Relaxed crystal structures

Rb2ThF6 (P-62m), relaxed in PBE:
{"group": "P-62m", "cell": {"a": 6.97, "c": 3.88}, "sites": [["Rb", "2c", "1/3", "2/3", 0], ["Th", "1b", 0, 0, 0.5], ["F", "3f", 0.2185, 0, 0], ["F", "3g", 0.6708, 0, 0.5]]}

Rb2SiF6 (Fm-3m), relaxed in PBE:
{"group": "Fm-3m", "cell": {"a": 8.639}, "sites": [["Rb", "8c", 0.25, 0.25, 0.25], ["Si", "4a", 0, 0, 0], ["F", "24e", 0.199, 0, 0]]}

RbMgF3 (Pm-3m), relaxed in PBE:
{"group": "Pm-3m", "cell": {"a": 4.13}, "sites": [["Rb", "1a", 0, 0, 0], ["Mg", "1b", 0.5, 0.5, 0.5], ["F", "3c", 0, 0.5, 0.5]]}

RbBF4 (F-43m), relaxed in PBE:
{"group": "F-43m", "cell": {"a": 7.586}, "sites": [["Rb", "4b", 0.5, 0.5, 0.5], ["B", "4a", 0, 0, 0], ["F", "16e", 0.1076, 0.1076, 0.1076]]}

NaBF4 (F-43m), relaxed in PBE:
{"group": "F-43m", "cell": {"a": 7.151}, "sites": [["Na", "4b", 0.5, 0.5, 0.5], ["B", "4a", 0, 0, 0], ["F", "16e", 0.1137, 0.1137, 0.1137]]}

RbBF4 (F-43m), relaxed in PBE:
{"group": "F-43m", "cell": {"a": 7.874}, "sites": [["Rb", "4d", 0.75, 0.75, 0.75], ["B", "4a", 0, 0, 0], ["F", "16e", 0.1036, 0.1036, 0.1036]]}

NaBF4 (F-43m), relaxed in PBE:
{"group": "F-43m", "cell": {"a": 7.32}, "sites": [["Na", "4d", 0.75, 0.75, 0.75], ["B", "4a", 0, 0, 0], ["F", "16e", 0.1111, 0.1111, 0.1111]]}

Rb2HfF6 (Fm-3m), relaxed in PBE:
{"group": "Fm-3m", "cell": {"a": 9.087}, "sites": [["Rb", "8c", 0.25, 0.25, 0.25], ["Hf", "4a", 0, 0, 0], ["F", "24e", 0.2217, 0, 0]]}

RbY2F7 (Fd-3m), relaxed in PBE:
{"group": "Fd-3m", "origin": 2, "cell": {"a": 11.101}, "sites": [["Rb", "8a", 0.125, 0.125, 0.125], ["Y", "16d", 0.5, 0.5, 0.5], ["F", "8b", 0.375, 0.375, 0.375], ["F", "48f", 0.3986, 0.125, 0.125]]}

RbLu2F7 (Fd-3m), relaxed in PBE:
{"group": "Fd-3m", "origin": 2, "cell": {"a": 10.966}, "sites": [["Rb", "8a", 0.125, 0.125, 0.125], ["Lu", "16d", 0.5, 0.5, 0.5], ["F", "8b", 0.375, 0.375, 0.375], ["F", "48f", 0.3991, 0.125, 0.125]]}

RbBeF3 (Pm-3m), relaxed in PBE:
{"group": "Pm-3m", "cell": {"a": 3.858}, "sites": [["Rb", "1a", 0, 0, 0], ["Be", "1b", 0.5, 0.5, 0.5], ["F", "3c", 0, 0.5, 0.5]]}

RbAlF4 (P4/mbm), relaxed in PBE:
{"group": "P4/mbm", "cell": {"a": 5.224, "c": 6.418}, "sites": [["Rb", "2c", 0, 0.5, 0.5], ["Al", "2a", 0, 0, 0], ["F", "4e", 0, 0, 0.2778], ["F", "4g", 0.2837, 0.7837, 0]]}

RbBF4 (P-43m), relaxed in PBE:
{"group": "P-43m", "cell": {"a": 4.831}, "sites": [["Rb", "1b", 0.5, 0.5, 0.5], ["B", "1a", 0, 0, 0], ["F", "4e", 0.169, 0.169, 0.169]]}
